Relaxed surfaces of Pr2TiN3 (C2/c)

Miller indices refer to the conventional cell with roughly a = 5.6 Å, b = 11.1 Å, c = 12.1 Å, beta = 93.0°. A slab's termination, or an adsorbate's site, needn't be the most stable one. Unless it was free, the lattice is the bulk crystal's, which may come from another functional.

A (010) slab (24 N, 16 Pr and 8 Ti atoms), relaxed in r2SCAN:
48
Lattice="5.6342 0 0 0.6369 12.041 0 0 0 25.5489" pbc="T T F"
Pr 1.527 1.801 7.905
Pr 4.426 4.219 7.905
N 3.867 1.562 8.194
N 2.085 4.458 8.194
Pr 1.667 6.751 8.767
Pr 4.923 11.31 8.767
N 4.833 6.331 8.99
N 3.295 9.031 9.043
N 1.756 11.73 8.99
Ti 4.549 7.958 9.925
Ti 2.041 10.104 9.925
N 0.159 3.01 9.98
N 0.478 9.031 10.009
Ti 4.102 2.081 10.078
Ti 1.851 3.939 10.078
N 4.361 0.427 11.02
N 1.592 5.593 11.02
Pr 1.329 0.933 11.268
Pr 4.623 5.088 11.268
N 2.976 3.01 11.519
N 4.206 7.571 11.808
N 2.384 10.491 11.808
Pr 1.733 7.83 12.2
Pr 4.856 10.232 12.2
Pr 4.232 1.809 13.349
Pr 1.721 4.211 13.349
N 1.07 1.55 13.741
N 4.882 4.47 13.741
N 0.478 9.031 14.03
Pr 4.465 6.953 14.281
Pr 2.124 11.108 14.281
N 1.862 6.448 14.529
N 4.727 11.614 14.529
N 2.976 3.01 15.54
Ti 1.603 8.102 15.471
Ti 4.987 9.96 15.471
Ti 1.413 1.937 15.624
Ti 4.539 4.083 15.624
N 3.295 9.031 15.569
N 0.159 3.01 16.506
N 1.698 0.311 16.559
N 4.255 5.71 16.559
Pr 4.166 0.731 16.782
Pr 1.787 5.29 16.782
N 1.369 7.583 17.355
N 5.221 10.479 17.355
Pr 4.662 7.822 17.644
Pr 1.927 10.24 17.644

A (10-1) slab (48 N, 32 Pr and 16 Ti atoms), relaxed in r2SCAN:
96
Lattice="11.0525 0 0 0 13.0369 0 0 0 24.789" pbc="T T F"
Ti 0.064 3.054 7.983
Ti 5.462 9.573 7.983
Pr 7.758 3.071 8.241
Pr 8.821 9.589 8.241
N 1.9 3.537 8.318
Pr 4.237 3.921 8.28
N 3.626 10.055 8.318
Pr 1.289 10.439 8.28
N 9.83 1.608 8.416
N 6.749 8.126 8.416
N 5.631 1.71 8.46
N 10.127 4.544 8.495
N 10.948 8.229 8.46
N 6.452 11.063 8.495
Pr 1.306 5.944 8.666
Pr 4.22 12.463 8.666
N 3.747 6.221 8.942
N 1.779 12.739 8.942
N 6.68 5.115 8.982
N 9.899 11.633 8.982
Ti 10.968 0.174 9.172
Ti 5.61 6.692 9.172
Pr 8.781 6.378 9.312
Pr 7.798 12.896 9.312
Ti 5.534 1.893 10.324
Ti 11.044 8.412 10.324
Pr 2.154 2.166 10.466
Pr 3.372 8.684 10.466
N 7.457 2.312 10.667
N 4.414 3.404 10.73
N 9.122 8.83 10.667
N 1.112 9.922 10.73
Pr 9.879 2.973 10.83
Pr 6.7 9.491 10.83
N 4.253 0.494 10.957
N 1.273 7.012 10.957
N 10.953 0.485 11.073
N 5.626 7.003 11.073
N 1.08 4.184 11.523
Pr 6.757 4.607 11.498
N 9.161 5.372 11.549
N 4.447 10.702 11.523
Pr 9.822 11.126 11.498
N 7.418 11.891 11.549
Pr 3.289 5.449 11.684
Pr 2.237 11.967 11.684
Ti 0.039 5.725 11.837
Ti 5.488 12.243 11.837
Ti 11.014 0.833 12.952
Ti 5.565 7.351 12.952
Pr 7.763 1.109 13.105
Pr 8.815 7.627 13.105
N 1.892 1.185 13.24
N 3.634 7.704 13.24
Pr 4.295 1.95 13.291
N 9.973 2.374 13.267
Pr 1.231 8.469 13.291
N 6.606 8.892 13.267
N 0.099 6.073 13.716
N 5.427 12.591 13.716
N 6.799 6.064 13.832
N 9.78 12.583 13.832
Pr 1.173 3.585 13.959
Pr 4.353 10.103 13.959
N 6.639 3.154 14.059
N 3.596 4.246 14.122
N 9.94 9.672 14.059
N 1.93 10.764 14.122
Pr 8.899 4.392 14.323
Pr 7.68 10.91 14.323
Ti 5.518 4.664 14.465
Ti 0.008 11.183 14.465
Pr 2.271 0.18 15.477
Pr 3.255 6.698 15.477
Ti 0.084 6.384 15.617
Ti 5.442 12.903 15.617
N 7.306 0.337 15.847
N 4.372 1.443 15.807
N 9.273 6.855 15.847
N 1.154 7.961 15.807
Pr 9.746 0.613 16.123
Pr 6.833 7.132 16.123
N 0.925 2.013 16.294
N 5.421 4.847 16.329
N 4.601 8.532 16.294
N 0.105 11.366 16.329
N 1.223 4.95 16.373
N 4.303 11.468 16.373
Pr 6.816 2.637 16.509
N 9.152 3.021 16.471
Pr 3.294 3.487 16.548
Pr 9.763 9.155 16.509
N 7.426 9.539 16.471
Pr 2.232 10.005 16.548
Ti 10.989 3.503 16.806
Ti 5.59 10.022 16.806

A (021) slab (36 N, 24 Pr and 12 Ti atoms), relaxed in r2SCAN with the first 34 atoms held:
72
Lattice="5.6342 0 0 -2.1802 13.2486 0 0 0 31.3167" pbc="T T F"
N 2.976 7.881 12.622
N 2.658 1.34 12.803
Ti 1.474 2.771 13.536
N 4.448 5.49 13.492
Pr 1.334 5.94 13.476
Pr -1.165 12.675 13.717
Pr 1.748 9.837 13.939
N -0.159 1.906 14.036
N 1.949 12.37 14.048
N -0.758 10.213 14.17
Ti 3.841 0.962 14.366
N 1.74 3.991 15.047
Pr 4.205 7.604 14.963
N 1.077 7.534 15.4
Pr 4.247 3.921 15.483
Ti -1.024 10.564 16.081
N 3.575 1.312 16.276
N 2.976 9.62 16.411
N -1.312 12.405 16.399
Pr 1.069 1.689 16.508
Pr 1.802 12.1 16.729
Ti 1.343 8.754 16.911
Pr 1.483 5.586 16.971
N 4.003 6.036 16.955
N 0.159 10.186 17.644
N -0.159 3.645 17.825
N 1.631 7.795 18.514
Pr 4.151 8.245 18.499
Ti 4.291 5.076 18.558
Pr 3.833 1.731 18.74
Pr -1.069 12.142 18.961
N 1.312 1.426 19.071
N 2.658 4.211 19.058
N 2.059 12.519 19.193
Ti 3.765 0.59 8.548
N 1.99 0.083 8.591
Pr 1.441 10.099 8.645
N 2.47 12.214 8.85
Pr 4.314 7.571 8.963
N -0.954 10.041 9.018
N 2.014 7.789 9.111
Ti -1.335 11.917 9.239
Pr 1.409 5.335 9.932
N 3.991 1.513 10.119
N 3.648 5.409 10.472
Pr 1.427 1.447 10.553
Ti 1.866 8.207 11.043
N 1.499 10.05 11.214
N -1.308 12.311 11.174
N 0.277 7.162 11.352
Pr 1.794 12.543 11.438
Pr -0.985 9.806 11.632
Pr 4.241 3.303 11.814
N 1.159 3.731 11.886
Ti 4.203 6.505 11.914
Ti 1.025 3.276 19.326
Pr 1.465 9.888 19.987
N 4.537 6.292 20.109
N -1.219 9.834 20.442
Pr 1.415 6.241 20.487
Ti 2.024 12.859 21.125
N 0.728 3.712 21.187
N 3.744 1.459 21.374
Pr 4.085 3.909 21.444
N -1.793 12.66 21.543
Pr 1.373 1.466 21.796
N 1.659 8.216 21.927
Pr 4.165 7.946 22.024
Ti -0.91 11.014 21.956
N 0.997 11.393 21.965
N -1.021 9.838 23.407
Pr 1.42 9.762 23.586

A (11-1) slab (36 N, 24 Pr and 12 Ti atoms), relaxed in r2SCAN:
72
Lattice="6.2029 0 0 -2.2696 12.8378 0 0 0 28.9471" pbc="T T F"
Ti 2.867 3.903 7.838
Pr -0.816 6.148 7.819
N 1.467 5.134 8.17
N 2.122 2.31 8.29
Pr 1.096 0.134 8.489
N 0.851 7.968 8.531
Pr 2.644 9.797 8.742
N 1.316 11.994 8.747
N 4.436 4.122 8.991
Ti 2.025 6.692 9.132
N 3.832 7.439 9.204
Pr 4.023 1.475 9.586
N -1.345 10.796 9.867
Pr 0.627 3.599 10.024
Ti 0.537 11.453 10.331
Pr -0.511 8.451 10.442
N 0.083 1.192 10.54
N 1.416 6.268 10.933
N 1.679 9.975 10.904
Pr 3.744 5.007 11.252
Ti 1.749 1.098 11.644
N 2.63 2.784 11.691
Pr 3.476 11.639 11.708
N 1.16 12.801 11.702
Pr 2.589 8.147 12.447
N -0.382 4.109 12.461
Ti 0.44 5.807 12.54
N 4.97 6.931 12.61
Pr 4.701 1.848 12.999
N 4.448 9.807 13.162
N 0.927 0.721 13.357
Pr 0.36 11.402 13.651
N 1.954 5.719 13.788
Ti -0.675 8.405 13.832
Pr 1.579 3.26 14.097
N 1.136 9.043 14.202
N 2.409 12.499 14.745
Pr 4.235 5.444 14.85
Ti 0.286 0.299 15.116
N 3.86 2.986 15.159
Pr 3.185 10.14 15.296
N -1.315 7.983 15.59
N -0.903 11.735 15.785
Pr 1.113 6.856 15.948
N 0.844 1.773 16.337
Ti 5.374 2.897 16.407
Pr 3.226 0.557 16.5
N -0.006 4.595 16.486
N 2.385 8.741 17.246
Pr 0.069 9.903 17.239
N 3.184 5.92 17.256
Ti 4.065 7.607 17.303
Pr 2.07 3.698 17.695
N 4.398 2.436 18.014
N 1.866 11.567 18.044
N -0.472 7.512 18.407
Pr 0.122 0.253 18.505
Ti 3.008 10.089 18.616
Pr 5.188 5.105 18.923
N -1.313 10.746 19.08
Pr 1.791 7.229 19.361
N 1.983 1.265 19.743
Ti 3.789 2.013 19.815
N 1.379 4.582 19.956
N 2.229 9.548 20.2
Pr 0.901 11.746 20.205
N 4.964 0.737 20.416
Pr -1.485 8.57 20.458
N 3.692 6.394 20.657
N 4.348 3.57 20.777
Pr 0.428 2.556 21.128
Ti 2.947 4.801 21.109

A (010) slab (24 N, 16 Pr and 8 Ti atoms), relaxed in RPBE:
48
Lattice="5.7351 0 0 0.6275 12.1416 0 0 0 25.634" pbc="T T F"
Pr 1.552 1.793 7.912
Pr 4.497 4.278 7.912
N 3.874 1.564 8.227
N 2.175 4.506 8.227
Pr 1.659 6.81 8.787
Pr 5.017 11.402 8.787
N 4.95 6.395 8.984
N 3.338 9.106 9.034
N 1.726 11.817 8.984
N 0.157 3.035 9.932
Ti 4.614 8.03 9.934
Ti 2.063 10.182 9.934
N 0.471 9.106 10.022
Ti 4.185 2.091 10.109
Ti 1.864 3.979 10.109
N 4.479 0.441 11.057
N 1.57 5.63 11.057
Pr 1.327 0.929 11.303
Pr 4.721 5.142 11.303
N 3.024 3.035 11.526
N 4.248 7.623 11.832
N 2.429 10.589 11.832
Pr 1.766 7.892 12.236
Pr 4.91 10.321 12.236
Pr 4.32 1.821 13.398
Pr 1.729 4.25 13.398
N 1.066 1.553 13.802
N 4.982 4.518 13.802
N 0.471 9.106 14.108
Pr 4.509 7 14.331
Pr 2.168 11.213 14.331
N 1.925 6.512 14.577
N 4.751 11.701 14.577
Ti 1.631 8.162 15.525
Ti 5.045 10.05 15.525
N 3.024 3.035 15.612
Ti 1.432 1.96 15.7
Ti 4.616 4.111 15.7
N 3.338 9.106 15.702
N 0.157 3.035 16.6
N 1.769 0.325 16.65
N 4.28 5.746 16.65
Pr 4.213 0.74 16.847
Pr 1.836 5.331 16.847
N 1.32 7.635 17.407
N 5.356 10.577 17.407
Pr 4.733 7.864 17.722
Pr 1.943 10.349 17.722

A (010) slab (24 N, 16 Pr and 8 Ti atoms), relaxed in RPBE with the first 31 atoms held:
48
Lattice="5.7351 0 0 0.6275 12.1416 0 0 0 25.634" pbc="T T F"
Pr 1.552 1.793 6.662
Pr 4.497 4.278 6.662
N 3.874 1.564 6.977
N 2.175 4.506 6.977
Pr 1.659 6.81 7.537
Pr 5.017 11.402 7.537
N 4.95 6.395 7.734
N 1.726 11.817 7.734
N 3.338 9.106 7.784
N 0.157 3.035 8.682
Ti 4.614 8.03 8.684
Ti 2.063 10.182 8.684
N 0.471 9.106 8.772
Ti 4.185 2.091 8.859
Ti 1.864 3.979 8.859
N 4.479 0.441 9.807
N 1.57 5.63 9.807
Pr 1.327 0.929 10.053
Pr 4.721 5.142 10.053
N 3.024 3.035 10.276
N 4.248 7.623 10.582
N 2.429 10.589 10.582
Pr 1.766 7.892 10.986
Pr 4.91 10.321 10.986
Pr 4.32 1.821 12.148
Pr 1.729 4.25 12.148
N 1.066 1.553 12.552
N 4.982 4.518 12.552
N 0.471 9.106 12.858
Pr 4.509 7 13.081
Pr 2.168 11.213 13.081
N 1.963 6.508 13.338
N 4.748 11.676 13.344
Ti 1.604 8.163 14.247
Ti 5.005 10.008 14.281
Ti 1.636 1.951 14.42
N 3.469 2.623 14.434
Ti 4.778 4.088 14.438
N 3.278 9.151 14.367
N 0.68 3.421 15.116
N 1.316 0.326 15.405
N 4.38 5.724 15.377
Pr 4.601 0.655 15.607
Pr 1.98 5.419 15.661
N 1.407 7.712 16.213
N 5.306 10.449 16.183
Pr 4.852 7.85 16.516
Pr 1.983 10.267 16.466
